Relaxed point defects in IrGe (Pnma)

Each is one defect in a periodic cell, named by the atoms that it adds and removes. Nearby atoms may have rearranged, and its site needn't be the most stable one. Unless it was free, the lattice is the bulk crystal's, which may come from another functional.

One Ir vacancy (Ge32Ir31), relaxed in r2SCAN:
63
Lattice="-5.5686 7.1547 -6.2778 5.5686 7.1547 -6.2778 0 14.3093 -25.1111" pbc="T T T"
Ir -2.789 24.137 -33.217
Ir 2.784 24.052 -33.193
Ir -0.004 24.14 -32.692
Ge -1.713 22.358 -31.864
Ge 3.965 22.358 -31.726
Ir 0.03 22.358 -30.073
Ge 4.443 20.59 -28.779
Ge -1.027 20.542 -28.748
Ge 1.094 18.754 -27.752
Ge -4.481 18.758 -27.749
Ir -2.765 20.543 -26.953
Ir 2.777 20.575 -26.932
Ir -0.002 16.93 -26.401
Ir 0 20.52 -26.414
Ge -1.707 18.727 -25.616
Ge 3.85 18.78 -25.607
Ge 1.68 16.944 -24.582
Ge -3.857 16.985 -24.603
Ir 0.001 18.714 -23.801
Ir 2.766 15.204 -23.272
Ir -2.678 15.204 -23.216
Ge -1.125 16.971 -22.501
Ge 4.541 17.02 -22.47
Ge -4.524 15.204 -21.451
Ge 1.188 15.204 -21.472
Ir -2.791 16.987 -20.654
Ir 2.803 17.019 -20.675
Ir -0.006 13.46 -20.239
Ir -0.006 16.948 -20.239
Ge 3.883 15.204 -19.354
Ge -1.728 15.204 -19.321
Ge 1.71 13.427 -18.387
Ge -3.857 13.392 -18.335
Ir 0.001 11.687 -17.528
Ir 0.008 15.204 -17.545
Ir -2.776 11.615 -17.001
Ir 2.774 11.648 -17.019
Ge -1.1 13.447 -16.186
Ge 4.499 13.399 -16.194
Ge -4.481 11.65 -15.193
Ge 1.094 11.653 -15.196
Ir 2.78 13.425 -14.383
Ir -2.785 13.51 -14.36
Ir 0 9.887 -13.859
Ir -0.002 13.477 -13.845
Ge 3.85 11.627 -13.052
Ge -1.707 11.681 -13.06
Ge -3.859 9.825 -12.109
Ge 1.711 9.861 -12.057
Ir 0.004 8.049 -11.248
Ir 0.001 11.693 -11.246
Ir -2.777 8.049 -10.761
Ir 2.779 8.049 -10.738
Ge 4.468 9.806 -9.908
Ge -1.07 9.854 -9.916
Ge -4.477 8.049 -8.959
Ge 1.05 8.049 -8.934
Ir -0.004 6.267 -7.581
Ge 1.712 6.268 -5.77
Ge -3.889 6.309 -5.749
Ir 0.001 4.411 -4.972
Ir 2.774 4.45 -4.464
Ir -2.776 4.482 -4.445
